Relaxed structures from a DFT study of interstitial O near the interface of amorphous SiO2 on amorphous InGaZnO4

They can include metastable forms and reference structures, such as a clean host or a free molecule. Learned potentials proposed many of the starting structures, and made any amorphous part.

A periodic cell (Ga20In20O151Si35Zn20, charge -2), relaxed in r2SCAN:
246
Lattice="11 0 0 0 11 0 0 0 26.3236" pbc="T T T"
O 6.896 4.542 0.008
O 7.643 9.952 0.126
Si 9.334 10.036 0.099
O 9.775 0.522 0.37
O 6.729 1.894 0.38
O 4.639 3.776 0.528
O 1.556 7.456 0.5
Zn 8.886 2.126 0.646
O 2.143 2.473 0.616
Zn 0.487 5.736 0.572
Ga 6.314 0.153 0.694
O 2.16 10.411 0.724
In 5.449 5.783 1.02
O 9.591 6.027 0.963
O 6.72 7.433 1.169
O 10.005 9.009 1.179
Zn 3.005 3.83 1.923
In 8.71 7.521 1.993
Ga 0.921 8.636 1.952
In 1.91 0.943 2.098
O 9.048 3.25 2.169
O 1.091 4.703 2.157
O 6.136 10.778 2.448
O 4.303 5.377 2.716
Zn 4.708 9.359 2.715
O 2.682 8.409 2.817
Ga 10.701 3.608 2.888
O 10.926 7.407 3.106
O 0.759 10.215 3.081
O 0.411 1.95 3.165
O 3.257 2.332 3.151
O 6.022 2.901 3.17
O 3.578 10.836 3.288
Zn 7.882 2.585 3.538
Zn 3.698 6.999 3.737
O 8.222 8.569 3.711
In 5.07 1.2 3.939
Ga 5.552 4.526 3.895
Zn 0.864 5.808 3.923
Zn 7.475 10.319 3.878
O 7.011 5.654 3.981
Ga 2.269 9.838 4.12
O 5.163 8.214 4.217
O 8.586 0.886 4.263
O 10.267 4.592 4.45
In 10.677 0.659 4.655
Ga 2.584 2.215 4.907
Zn 6.855 7.448 4.893
In 10.024 8.144 4.863
O 1.806 3.816 5.014
O 2.39 6.367 4.97
O 6.162 10.896 5.207
O 1.776 0.584 5.289
O 4.687 4.628 5.521
In 8.409 4.983 5.501
O 7.299 3.192 5.562
O 2.726 9.097 5.71
O 10.654 9.864 5.738
O 4.2 1.925 5.819
O 8.602 7.016 5.915
Zn 4.997 9.43 5.932
Ga 2.917 4.943 6.182
O 10.233 1.97 6.298
Zn 0.133 3.741 6.259
O 0.248 7.061 6.26
In 7.967 1.298 6.376
Ga 2.019 7.579 6.516
Ga 5.629 3.582 6.795
O 6.16 8.018 6.853
In 1.99 10.572 7.214
O 8.174 10.456 7.33
O 1.648 4.352 7.425
O 9.502 4.808 7.368
O 3.305 6.463 7.379
O 6.153 1.795 7.547
O 4.223 10.306 7.545
O 6.657 4.985 7.606
Ga 10.057 6.641 7.637
Zn 10.021 9.83 7.597
Ga 4.409 1.177 7.661
Ga 7.497 8.805 7.844
Zn 5.251 6.627 7.962
O 4.223 3.681 8.074
O 2.641 1.378 8.196
O 1.682 8.643 8.175
Zn 10.421 1.72 8.327
O 9.196 8.155 8.338
O 8.497 2.223 8.389
O 0.302 10.965 8.431
Ga 2.333 3.157 8.633
Ga 7.999 4.061 8.59
O 0.285 6.241 9.018
O 0.485 3.021 9.293
Ga 6.805 1.476 9.351
In 2.276 6.967 9.373
O 4.374 7.671 9.499
O 6.805 9.152 9.532
In 4.715 9.684 9.617
O 4.992 0.793 9.687
Ga 10.767 4.633 9.744
O 6.694 3.28 9.92
Zn 4.922 4.156 9.892
O 8.921 4.879 9.993
Zn 0.939 9.678 9.959
O 3.167 3.11 10.381
O 3.372 5.657 10.629
O 6.175 5.917 10.569
O 2.847 10.161 10.732
O 7.653 0.693 10.8
In 8.345 9.637 10.82
O 10.304 10.334 10.852
In 3.153 1.167 11.002
O 1.372 8.052 11.112
Ga 7.872 5.804 11.254
Ga 4.737 6.782 11.282
O 0.485 4.987 11.44
O 9.716 2.497 11.547
Zn 2.324 4.334 11.594
O 8.905 7.283 11.655
Ga 10.572 0.896 11.821
In 7.694 2.651 11.788
O 1.269 1.563 12.021
O 4.729 8.501 12.081
In 0.105 6.92 12.332
O 5.689 2.505 12.37
Zn 10.483 3.861 12.681
O 7.633 4.608 12.656
In 2.672 8.933 12.7
O 7.536 9.497 12.754
O 3.594 1.119 13.109
O 4.53 5.73 13.123
O 9.927 0.053 13.421
O 2.148 6.884 13.437
O 2.425 4.188 13.533
Zn 8.475 7.926 13.498
Ga 5.742 9.214 13.518
Zn 7.913 0.217 13.629
Si 5.101 1.547 13.573
O 5.926 0.143 13.702
O 10.163 5.541 13.687
O 10.357 8.389 13.7
O 1.362 10.118 13.8
In 5.934 4.253 13.893
Si 3.087 5.651 13.936
In 1.877 2.069 13.999
O 8.187 2.076 14.07
Si 10.818 9.875 14.149
O 10.835 2.71 14.213
O 6.694 7.81 14.431
O 4.082 9.214 14.537
O 5.107 2.557 14.811
Si 9.431 2.542 15.016
Si 9.722 5.454 15.23
O 6.316 5.35 15.542
O 3.386 5.689 15.537
O 8.649 6.648 15.539
O 9.052 4.024 15.587
Si 7.003 6.761 15.651
O 10.353 10.02 15.72
O 2.112 2.048 15.985
O 0.043 5.649 16.138
Si 4.044 9.698 16.088
O 9.7 1.543 16.266
O 5.371 10.592 16.32
O 2.736 10.537 16.513
O 7.896 10.729 16.55
Si 9.498 10.994 16.674
Si 3.586 5.133 17.039
Si 2.476 1.025 17.136
O 4.407 3.765 17.088
O 6.618 7.443 17.069
O 4.177 8.476 17.133
Si 6.507 0.184 17.272
O 6.327 1.79 17.399
Si 0.58 5.498 17.632
O 2.095 4.938 17.676
Si 4.976 2.533 17.93
Si 5.23 7.521 17.894
O 3.798 1.428 18.008
O 4.436 6.127 18.011
O 1.287 0.959 18.235
O 9.959 10.74 18.2
O 0.558 6.997 18.268
O 10.588 4.543 18.498
O 6.43 10.568 18.775
Si 10.941 0.706 19.053
O 10.083 2.056 19.308
O 5.708 8.094 19.348
O 5.369 3.073 19.418
O 2.591 8.119 19.602
Si 1.147 7.387 19.704
Si 10.346 3.572 19.762
Si 5.847 9.616 19.929
O 3.131 4.008 20.431
O 4.324 9.967 20.383
O 0.312 0.033 20.469
O 0.153 8.398 20.484
O 1.343 6.033 20.552
O 0.661 3.523 20.692
Si 4.712 3.826 20.666
O 9.107 4.107 20.681
O 5.291 5.331 20.864
Si 3.323 8.806 20.882
Si 1.786 4.585 21.085
Si 0.604 9.713 21.334
O 6.721 9.768 21.272
O 4.043 7.621 21.737
O 2.166 9.538 21.741
O 4.951 2.968 22.015
Si 5.032 6.383 22.065
Si 8.808 3.941 22.263
O 6.492 6.953 22.402
O 7.527 2.995 22.492
O 1.938 4.754 22.675
O 10.808 9.81 22.71
O 8.906 8.008 22.836
Si 6.745 10.331 22.811
O 6.067 0.801 22.911
Si 6.102 2.405 22.998
O 10.137 3.388 22.984
O 8.524 5.38 23.002
O 8.326 10.572 23.13
Si 7.854 6.856 23.225
O 4.407 5.534 23.32
Si 9.432 9.439 23.424
O 6.091 9.305 23.845
Si 2.957 5.025 23.887
O 5.798 2.906 24.505
Si 10.574 3.393 24.554
O 0.754 2.302 24.71
O 3.007 3.619 24.694
O 2.424 6.284 24.763
O 7.584 6.885 24.827
O 3.017 0.87 25.018
O 2.896 9.021 25.037
O 9.725 9.355 24.996
O 10.925 4.882 25.14
Si 2.258 2.308 25.342
O 9.154 3.124 25.329
In 8.724 5.228 25.654
Si 2.792 7.537 25.735
In 6.212 8.418 25.677
Si 3.204 10.439 25.825
Si 5.956 3.217 26.09
O 4.34 7.256 26.245
O 4.806 10.291 26.303

A periodic cell (Ga20In20O151Si35Zn20, charge +2), relaxed in HSE06:
246
Lattice="11 0 0 0 11 0 0 0 26.3236" pbc="T T T"
Si 9.258 10.133 0.077
O 4.633 10.342 0.072
O 7.564 10.018 0.168
O 6.664 1.941 0.411
O 9.699 0.585 0.488
Zn 0.424 5.821 0.513
O 1.523 7.506 0.514
Ga 6.185 0.201 0.644
Zn 8.803 2.203 0.551
O 4.604 3.804 0.558
O 2.111 2.538 0.705
O 1.978 10.441 0.807
In 5.362 5.843 0.884
O 9.526 6.051 0.983
O 6.651 7.474 1.087
O 9.953 9.074 1.127
Ga 0.852 8.791 1.838
Zn 2.974 3.911 1.942
In 8.619 7.599 1.87
In 1.786 1.056 2.147
O 9.047 3.295 2.147
O 1.048 4.805 2.175
O 5.919 10.883 2.425
Zn 4.501 9.458 2.641
O 4.296 5.469 2.664
O 2.617 8.518 2.827
Ga 10.666 3.72 2.852
O 10.884 7.601 3.095
O 5.955 2.916 3.236
O 0.616 10.295 3.182
O 0.384 2.088 3.315
O 3.366 10.993 3.299
O 3.061 2.573 3.432
Zn 7.813 2.586 3.369
O 8.106 8.615 3.612
Zn 3.62 7.048 3.697
Zn 7.322 10.343 3.654
Ga 5.541 4.611 3.788
Zn 0.794 6.041 3.817
In 4.863 1.299 3.914
O 7.01 5.708 3.916
Ga 2.158 9.877 4.131
O 8.423 0.921 4.19
O 5.068 8.293 4.211
O 10.343 4.689 4.462
In 10.528 0.669 4.554
Zn 6.802 7.509 4.821
In 9.891 8.346 4.777
O 2.366 6.274 4.951
O 6.027 10.884 5.135
Ga 2.426 2.243 5.162
In 8.41 5.033 5.336
O 1.545 0.631 5.476
O 4.783 4.678 5.453
O 7.296 3.256 5.676
O 2.582 9.155 5.725
O 8.585 7.057 5.84
O 9.966 10.118 5.796
O 4.105 1.807 5.887
Zn 4.887 9.343 5.936
In 7.416 1.098 6.099
O 10.188 2.289 6.107
O 1.822 3.714 6.101
O 0.169 7.302 6.125
Ga 3.137 5.043 6.242
Zn 10.979 4.075 6.377
Ga 1.917 7.63 6.511
Ga 5.66 3.659 6.787
O 6.176 8.066 6.905
O 9.349 1.687 7.059
O 9.466 4.98 7.278
In 1.973 10.636 7.337
O 3.094 6.508 7.407
Ga 9.935 6.882 7.459
Ga 4.471 1.02 7.649
O 6.086 1.929 7.575
O 4.193 10.206 7.571
O 6.607 5.004 7.731
Zn 9.827 10.232 7.736
O 3.978 4.03 7.764
O 7.71 10.812 7.846
Ga 7.386 8.911 8.001
Zn 5.382 6.58 8.059
O 9.185 2.424 8.234
O 9.156 8.402 8.224
O 1.648 8.746 8.233
O 2.789 1.378 8.402
Ga 8.052 4.123 8.522
O 0.295 0.143 8.572
Ga 2.659 3.2 8.691
O 0.332 6.382 8.725
O 0.837 3.474 8.941
Ga 6.917 1.041 9.267
Zn 10.789 1.822 9.392
In 2.312 7.063 9.408
O 4.468 7.522 9.487
Ga 10.856 4.915 9.641
O 5.118 0.607 9.651
O 7.086 2.941 9.743
O 6.831 8.943 9.747
In 4.776 9.518 9.777
O 9.009 4.907 9.903
Zn 0.937 9.586 10.015
O 3.49 3.089 10.41
Zn 5.397 3.701 10.536
O 6.164 5.566 10.717
O 3.21 5.747 10.719
O 7.82 0.47 10.758
O 2.942 10.064 10.763
In 3.231 1.078 10.92
O 10.356 10.186 10.938
In 8.416 9.406 11.043
O 9.962 2.256 11.22
O 1.414 8.002 11.173
Ga 7.94 5.686 11.271
Ga 4.741 6.596 11.323
O 0.508 4.968 11.357
Zn 2.38 4.274 11.56
In 7.911 2.328 11.74
O 8.809 7.229 11.683
O 1.371 1.483 11.893
Ga 10.721 0.674 11.991
O 4.816 8.361 12.05
O 5.815 2.434 12.133
Zn 10.464 3.801 12.518
O 7.879 4.336 12.541
In 0.358 6.821 12.511
In 2.782 8.875 12.746
O 3.673 1.172 12.99
O 7.654 9.388 12.989
O 4.648 5.538 13.096
Si 5.207 1.507 13.395
O 5.966 0.084 13.504
O 2.462 4.126 13.489
O 2.321 6.806 13.456
Ga 5.819 9.075 13.525
O 9.976 10.926 13.511
O 10.267 5.447 13.646
Zn 8.563 7.748 13.624
O 10.457 8.272 13.729
O 1.407 10.049 13.762
O 8.306 1.96 13.929
In 6.2 4.184 13.889
Si 3.218 5.527 13.942
Zn 7.902 0.055 14.014
In 1.983 2.047 13.952
O 10.884 2.577 13.957
Si 10.897 9.751 14.214
O 6.658 7.607 14.437
O 4.157 9.175 14.488
O 5.318 2.506 14.623
Si 9.552 2.437 14.888
Si 9.821 5.359 15.198
O 8.712 6.546 15.436
O 9.174 3.905 15.465
O 3.5 5.585 15.518
O 6.47 5.177 15.582
Si 7.061 6.63 15.678
O 10.412 9.879 15.769
O 2.151 1.921 15.915
O 9.855 1.443 16.113
O 0.105 5.595 16.116
Si 4.132 9.64 16.062
O 5.449 10.569 16.213
O 7.939 10.787 16.376
O 2.81 10.441 16.483
Si 9.565 10.942 16.641
Si 3.637 5.064 17.047
Si 2.498 0.924 17.106
O 4.416 3.671 17.054
O 6.732 7.302 17.095
O 4.336 8.407 17.065
Si 6.547 0.156 17.22
O 6.325 1.743 17.412
O 2.134 4.926 17.647
Si 0.619 5.484 17.636
Si 5.326 7.44 17.895
O 3.798 1.355 17.988
Si 4.966 2.472 17.959
O 4.507 6.06 17.984
O 1.267 0.841 18.146
O 0.575 6.987 18.239
O 9.899 10.75 18.189
O 10.609 4.54 18.475
O 6.518 10.456 18.671
Si 10.938 0.691 19.023
O 10.121 2.066 19.225
O 5.776 8.039 19.335
O 5.321 3.05 19.431
O 2.59 8.101 19.559
Si 10.345 3.567 19.737
Si 1.141 7.389 19.686
Si 5.882 9.578 19.873
O 4.346 9.938 20.254
O 0.292 0.044 20.445
O 3.102 4.034 20.428
O 1.313 6.039 20.543
O 0.16 8.415 20.455
O 9.083 4.072 20.638
O 0.637 3.526 20.692
Si 4.676 3.839 20.669
Si 3.327 8.819 20.814
O 5.27 5.336 20.873
Si 1.752 4.595 21.081
O 6.704 9.796 21.234
Si 0.615 9.727 21.304
O 4.035 7.652 21.701
O 2.187 9.581 21.669
O 4.904 3.001 22.029
Si 4.998 6.406 22.052
Si 8.782 3.978 22.221
O 6.447 6.989 22.422
O 7.486 3.075 22.512
O 1.894 4.751 22.677
O 10.833 9.815 22.696
O 8.878 8.075 22.826
Si 6.748 10.395 22.752
O 6.061 0.852 22.868
O 8.53 5.442 22.922
Si 6.072 2.448 22.983
O 10.104 3.43 22.971
O 8.332 10.644 23.033
Si 7.848 6.896 23.168
O 4.345 5.585 23.321
Si 9.422 9.513 23.369
O 6.098 9.415 23.842
Si 2.899 5.071 23.877
O 5.739 2.902 24.51
Si 10.509 3.476 24.534
O 2.345 6.335 24.748
O 0.667 2.392 24.82
O 2.927 3.7 24.765
O 7.584 6.92 24.785
O 9.645 9.506 24.965
O 2.88 0.927 25.121
O 10.837 4.967 25.129
O 2.752 9.1 25.07
O 9.078 3.217 25.295
Si 2.179 2.393 25.403
In 8.667 5.299 25.626
In 6.208 8.443 25.585
Si 2.719 7.591 25.697
Si 3.047 10.488 25.887
Si 5.903 3.254 26.071
O 4.28 7.333 26.179
O 6.835 4.586 26.306

A periodic cell (Ga20In20O151Si35Zn20, charge +2), relaxed in HSE06:
246
Lattice="11 0 0 0 11 0 0 0 26.3236" pbc="T T T"
O 6.833 4.575 0.02
Si 9.239 10.12 0.09
O 7.547 10.009 0.189
O 4.594 10.35 0.151
O 9.692 0.58 0.449
O 6.651 1.928 0.392
Zn 8.784 2.189 0.537
O 4.584 3.804 0.537
Zn 0.425 5.823 0.52
O 1.515 7.509 0.51
Ga 6.174 0.197 0.669
O 2.08 2.545 0.713
O 1.937 10.452 0.818
In 5.349 5.841 0.879
O 9.532 6.052 1.015
O 6.666 7.454 1.08
O 9.94 9.082 1.155
Ga 0.839 8.804 1.831
Zn 2.972 3.912 1.94
In 8.621 7.594 1.908
O 9.036 3.274 2.13
In 1.782 1.07 2.173
O 1.033 4.8 2.179
O 5.946 10.894 2.454
Zn 4.503 9.481 2.593
O 4.288 5.475 2.652
Ga 10.645 3.712 2.841
O 2.621 8.517 2.792
O 10.882 7.61 3.107
O 5.928 2.922 3.152
O 0.621 10.305 3.191
O 3.378 10.998 3.312
O 0.38 2.102 3.369
O 3.054 2.566 3.414
Zn 7.792 2.611 3.385
O 8.109 8.624 3.641
Zn 3.628 7.061 3.683
Zn 7.343 10.368 3.705
Ga 5.549 4.605 3.761
Zn 0.781 6.037 3.811
In 4.893 1.306 3.928
O 7.002 5.727 3.908
Ga 2.172 9.849 4.097
O 8.462 0.945 4.196
O 5.066 8.327 4.181
O 10.297 4.68 4.446
In 10.539 0.651 4.593
Zn 6.79 7.515 4.809
In 9.896 8.332 4.806
O 2.367 6.27 4.924
Ga 2.413 2.241 5.139
O 6.091 10.957 5.181
O 4.771 4.665 5.417
In 8.37 5.039 5.372
O 1.525 0.65 5.501
O 7.245 3.261 5.531
O 2.567 9.141 5.696
O 9.972 10.102 5.826
O 4.087 1.817 5.868
O 8.588 7.043 5.862
Zn 4.944 9.395 5.889
In 7.563 1.183 6.145
O 1.81 3.706 6.09
O 0.182 7.256 6.123
O 10.02 2.23 6.231
Ga 3.13 5.031 6.203
Zn 10.945 4.017 6.273
Ga 1.932 7.609 6.504
Ga 5.657 3.652 6.743
O 6.171 8.069 6.863
O 9.487 4.931 7.298
In 2.003 10.581 7.299
O 3.134 6.485 7.379
O 6.07 1.946 7.537
Ga 9.955 6.84 7.467
O 4.195 10.214 7.527
Ga 4.471 1.037 7.614
O 9.869 1.962 7.609
O 3.999 4.04 7.744
O 6.623 5.007 7.662
Zn 9.827 10.213 7.773
O 7.772 10.793 7.805
Ga 7.415 8.888 7.945
O 8.568 2.321 7.96
Zn 5.335 6.57 7.989
O 9.164 8.359 8.216
O 1.705 8.681 8.201
O 2.781 1.393 8.387
Ga 8.02 4.131 8.551
O 0.376 10.989 8.571
Ga 2.687 3.229 8.668
O 0.332 6.364 8.751
O 0.868 3.489 8.928
Ga 6.948 1.09 9.22
In 2.313 7.047 9.399
Zn 0.3 1.697 9.498
O 4.473 7.508 9.467
O 5.125 0.624 9.585
Ga 10.84 4.884 9.64
O 6.808 8.941 9.678
In 4.782 9.522 9.665
O 7.009 2.979 9.782
O 8.992 4.901 9.93
Zn 0.883 9.563 10.009
O 3.466 3.099 10.412
Zn 5.345 3.727 10.53
O 6.141 5.563 10.697
O 3.205 5.766 10.744
O 7.749 0.484 10.765
In 3.239 1.043 10.82
O 3.049 10.009 10.775
O 10.222 10.102 10.875
In 8.304 9.389 11.047
O 1.198 1.231 11.187
O 1.4 8.011 11.157
O 9.878 2.286 11.312
Ga 7.899 5.668 11.296
Ga 4.751 6.622 11.289
O 0.52 4.95 11.354
Zn 2.387 4.284 11.566
O 8.697 7.242 11.703
In 7.842 2.347 11.751
Ga 10.598 0.619 11.886
O 4.83 8.322 12.092
O 5.729 2.469 12.17
Zn 10.48 3.757 12.513
In 0.372 6.812 12.502
O 7.792 4.341 12.584
In 2.798 8.892 12.706
O 3.461 1.29 12.958
O 7.587 9.432 13.042
O 4.637 5.564 13.116
Si 5.044 1.54 13.374
O 5.826 0.138 13.489
O 2.436 4.204 13.52
O 2.317 6.855 13.482
O 9.979 10.912 13.47
O 10.293 5.409 13.626
Zn 8.539 7.762 13.63
Ga 5.795 9.029 13.561
O 10.431 8.255 13.691
O 1.409 10.013 13.734
O 0.03 2.503 13.943
In 6.116 4.18 13.903
Zn 7.804 0.107 14.005
O 8.359 1.95 13.957
Si 3.227 5.598 13.968
Si 10.893 9.736 14.168
In 2.141 2.275 14.28
O 6.676 7.555 14.453
O 4.166 9.172 14.527
O 5.045 2.554 14.608
Si 9.661 2.378 14.868
Si 9.867 5.33 15.186
O 8.734 6.484 15.443
O 9.304 3.846 15.457
O 3.521 5.595 15.544
O 6.493 5.118 15.611
Si 7.089 6.573 15.691
O 10.41 9.835 15.73
O 9.962 1.396 16.1
O 0.15 5.609 16.1
Si 4.174 9.663 16.09
O 2.085 2.001 16.209
O 5.5 10.583 16.224
O 7.975 10.816 16.396
O 2.87 10.505 16.502
Si 9.61 10.91 16.627
O 4.412 3.675 17.101
Si 3.656 5.084 17.082
O 6.76 7.271 17.099
O 4.379 8.439 17.103
Si 6.588 0.18 17.241
Si 2.548 0.908 17.277
O 6.359 1.772 17.409
Si 0.628 5.501 17.634
O 2.15 4.962 17.669
Si 5.368 7.45 17.912
Si 5.016 2.495 18.002
O 4.532 6.079 18.006
O 3.879 1.347 18.096
O 0.558 6.997 18.249
O 9.962 10.706 18.169
O 1.375 0.701 18.355
O 10.624 4.532 18.452
O 6.544 10.487 18.695
Si 10.945 0.637 19.075
O 10.168 2.044 19.173
O 5.831 8.053 19.344
O 5.397 3.096 19.454
O 2.583 8.112 19.558
Si 10.37 3.543 19.706
Si 1.143 7.384 19.695
Si 5.902 9.593 19.886
O 4.357 9.938 20.24
O 3.127 4.016 20.42
O 0.15 0.016 20.536
O 1.339 6.02 20.522
O 0.166 8.388 20.496
O 9.1 4.024 20.604
O 0.659 3.508 20.665
Si 4.702 3.857 20.685
Si 3.322 8.839 20.807
O 5.265 5.364 20.89
Si 1.772 4.577 21.068
O 6.705 9.81 21.257
Si 0.595 9.705 21.351
O 2.186 9.622 21.648
O 4.019 7.672 21.706
O 4.92 3.009 22.037
Si 4.982 6.428 22.07
Si 8.793 3.969 22.189
O 7.505 3.061 22.494
O 6.422 7.017 22.451
O 1.9 4.742 22.663
O 8.519 5.445 22.832
O 8.863 8.068 22.817
O 10.863 9.747 22.773
Si 6.766 10.404 22.777
O 6.078 0.859 22.892
Si 6.091 2.456 22.989
O 10.114 3.448 22.961
O 8.356 10.636 23.045
Si 7.846 6.877 23.152
O 4.33 5.596 23.33
Si 9.42 9.483 23.395
Si 2.885 5.074 23.879
O 6.11 9.436 23.875
O 5.756 2.935 24.505
Si 10.498 3.482 24.529
O 2.33 6.344 24.741
O 0.653 2.394 24.816
O 2.907 3.705 24.769
O 7.598 6.877 24.773
O 9.601 9.444 24.993
O 2.872 0.933 25.141
O 10.823 4.968 25.138
O 2.747 9.112 25.086
O 9.063 3.219 25.282
Si 2.161 2.397 25.412
In 6.244 8.417 25.585
In 8.664 5.288 25.673
Si 2.714 7.595 25.697
Si 3.025 10.496 25.915
Si 5.896 3.253 26.076
O 4.279 7.333 26.167

A periodic cell (Ga20In20O151Si35Zn20, charge +1, net moment 1 μB), relaxed in HSE06:
246
Lattice="11 0 0 0 11 0 0 0 26.3236" pbc="T T T"
Si 9.309 10.095 0.102
O 7.622 9.966 0.174
O 6.719 1.909 0.411
O 9.729 0.552 0.512
O 4.666 3.779 0.548
Zn 0.451 5.786 0.535
O 1.564 7.488 0.486
Zn 8.851 2.184 0.615
Ga 6.274 0.166 0.679
O 2.232 2.51 0.671
O 2.159 10.446 0.767
In 5.404 5.804 0.884
O 9.544 6.042 0.949
O 6.634 7.471 1.112
O 9.996 9.028 1.147
In 8.61 7.577 1.832
Zn 3.019 3.879 1.949
Ga 0.923 8.69 1.852
In 1.94 1.02 2.118
O 9.039 3.264 2.212
O 1.079 4.735 2.154
O 6.007 10.784 2.442
O 4.353 5.411 2.672
Zn 4.607 9.372 2.696
O 2.746 8.447 2.816
Ga 10.7 3.638 2.853
O 0.398 1.968 3.137
O 0.007 7.496 3.076
O 0.764 10.213 3.053
O 5.991 2.83 3.209
O 3.48 10.937 3.318
O 3.086 2.541 3.44
Zn 7.859 2.513 3.488
O 8.169 8.52 3.624
Zn 3.7 6.988 3.744
Ga 5.572 4.512 3.794
Zn 0.882 5.929 3.828
Zn 7.373 10.25 3.751
In 4.976 1.214 3.975
O 7.042 5.593 3.965
Ga 2.244 9.818 4.112
O 8.515 0.801 4.204
In 10.59 0.483 4.336
O 5.152 8.227 4.288
O 10.42 4.611 4.469
In 9.955 8.138 4.756
O 2.453 6.151 4.946
Zn 6.851 7.387 4.875
Ga 2.509 2.186 5.175
O 6.136 10.86 5.209
O 1.598 0.585 5.362
In 8.454 4.923 5.392
O 4.806 4.551 5.472
O 7.355 3.117 5.616
O 2.586 9.055 5.704
O 10.389 9.899 5.662
O 10.364 2.294 5.769
O 8.602 6.957 5.841
O 4.191 1.795 5.879
Zn 5.016 9.278 6.01
O 0.2 7.043 6.111
In 7.628 1.057 6.241
O 1.944 3.606 6.284
Ga 3.222 5.014 6.303
Zn 0.086 4.089 6.43
Ga 1.898 7.557 6.538
O 9.839 1.573 6.718
Ga 5.699 3.56 6.783
O 6.223 7.943 6.999
In 1.92 10.535 7.239
O 9.504 4.845 7.287
O 3.007 6.41 7.459
Ga 9.987 6.712 7.505
O 8.046 10.543 7.549
O 6.095 1.85 7.593
Zn 9.947 9.958 7.568
O 4.225 10.156 7.567
Ga 4.454 0.979 7.655
O 6.641 4.933 7.688
O 4.024 3.902 7.919
Ga 7.488 8.845 7.968
O 2.69 1.284 8.15
O 1.58 8.668 8.174
O 9.217 8.203 8.261
Zn 5.704 6.634 8.445
O 0.245 0.029 8.499
Ga 2.392 3.046 8.46
O 8.462 2.258 8.592
O 0.543 3.306 8.737
Ga 7.921 4.029 8.697
O 0.374 6.215 8.754
Zn 10.296 1.695 8.918
Ga 6.779 1.487 9.414
In 2.292 7.011 9.417
O 4.342 7.65 9.522
Ga 10.776 4.758 9.643
O 4.992 0.733 9.653
O 6.82 9.089 9.676
In 4.728 9.633 9.732
Zn 4.79 4.093 9.873
O 8.946 4.94 9.936
O 6.566 3.309 9.956
Zn 0.878 9.654 9.999
O 3.081 3.018 10.257
O 6.287 6.132 10.455
O 3.477 5.569 10.578
O 2.84 10.132 10.753
O 7.605 0.699 10.85
O 10.275 10.367 10.895
In 3.136 1.126 11.031
In 8.316 9.688 10.979
O 1.363 8.007 11.099
O 0.515 4.983 11.316
Ga 7.924 5.843 11.257
Ga 4.771 6.736 11.342
O 9.781 2.433 11.369
Zn 2.347 4.298 11.533
O 8.964 7.281 11.706
In 7.739 2.595 11.844
Ga 10.6 0.858 11.969
O 1.281 1.586 12.019
O 4.74 8.489 12.075
O 5.714 2.486 12.368
In 0.132 6.907 12.378
Zn 10.543 3.819 12.573
O 7.62 4.587 12.57
In 2.695 8.917 12.747
O 7.576 9.48 12.897
O 3.603 1.127 13.086
O 4.575 5.698 13.075
O 2.202 6.854 13.379
O 9.915 0.007 13.495
O 2.46 4.174 13.46
Si 5.114 1.527 13.56
O 10.246 5.471 13.644
Zn 8.508 7.881 13.581
Ga 5.745 9.177 13.555
O 5.918 0.121 13.685
O 10.409 8.355 13.747
O 1.359 10.115 13.765
Zn 7.885 0.162 13.927
In 5.966 4.207 13.894
Si 3.129 5.622 13.903
In 1.928 2.09 14.022
O 8.238 2.078 14.006
O 10.851 2.662 14.095
Si 10.844 9.84 14.204
O 6.63 7.722 14.409
O 4.075 9.208 14.528
O 5.111 2.536 14.79
Si 9.484 2.534 14.968
Si 9.768 5.438 15.188
O 8.651 6.62 15.396
O 9.116 4.006 15.536
O 6.371 5.267 15.53
O 3.431 5.64 15.486
Si 7.002 6.7 15.626
O 10.389 9.989 15.767
O 2.088 2.002 15.989
O 0.038 5.697 16.13
Si 4.06 9.684 16.093
O 9.761 1.531 16.196
O 5.39 10.583 16.28
O 7.904 10.8 16.415
O 2.753 10.511 16.516
Si 9.517 0.006 16.666
Si 3.592 5.117 17.018
O 6.665 7.374 17.047
O 4.38 3.733 17.073
O 4.24 8.451 17.101
Si 6.518 0.188 17.235
Si 2.463 0.99 17.154
O 6.303 1.779 17.397
O 2.09 4.968 17.622
Si 0.579 5.535 17.631
Si 4.954 2.521 17.942
Si 5.276 7.488 17.876
O 3.78 1.413 18.014
O 4.461 6.107 17.965
O 1.256 0.899 18.221
O 9.885 10.787 18.208
O 0.57 7.023 18.27
O 10.59 4.575 18.485
O 6.513 10.516 18.703
Si 10.908 0.721 19.061
O 10.087 2.095 19.279
O 5.761 8.072 19.314
O 5.356 3.083 19.413
O 2.613 8.128 19.585
Si 1.169 7.405 19.706
Si 10.345 3.604 19.752
Si 5.896 9.6 19.876
O 4.372 9.971 20.296
O 3.128 4.008 20.427
O 0.259 0.052 20.477
O 1.367 6.048 20.546
O 0.187 8.418 20.491
O 0.655 3.546 20.679
Si 4.708 3.849 20.658
O 9.116 4.136 20.688
O 5.268 5.361 20.848
Si 3.352 8.847 20.838
Si 1.786 4.595 21.072
O 6.751 9.776 21.224
Si 0.63 9.741 21.325
O 4.074 7.68 21.72
O 2.207 9.614 21.681
O 4.969 3.014 22.016
Si 5.03 6.419 22.042
Si 8.828 3.976 22.268
O 6.501 6.957 22.398
O 7.542 3.053 22.526
O 1.932 4.742 22.667
O 10.867 9.806 22.727
Si 6.786 10.372 22.743
O 6.1 0.834 22.842
O 8.921 8.048 22.857
Si 6.118 2.429 22.976
O 10.152 3.413 22.998
O 8.557 5.417 23.029
O 8.367 10.618 23.049
Si 7.867 6.893 23.208
O 4.386 5.59 23.307
Si 9.458 9.492 23.396
O 6.139 9.373 23.811
Si 2.942 5.069 23.861
O 5.789 2.866 24.507
Si 10.579 3.439 24.56
O 2.998 3.697 24.738
O 2.377 6.335 24.717
O 0.754 2.364 24.81
O 7.581 6.929 24.815
O 2.84 9.082 25.033
O 9.703 9.483 24.985
O 2.995 0.92 25.056
O 10.902 4.936 25.137
O 9.161 3.172 25.338
Si 2.277 2.373 25.375
In 8.712 5.269 25.587
In 6.191 8.457 25.597
Si 2.765 7.579 25.674
Si 3.174 10.481 25.828
Si 5.963 3.221 26.069
O 4.313 7.292 26.166
O 6.891 4.558 26.286
O 4.775 10.314 26.291
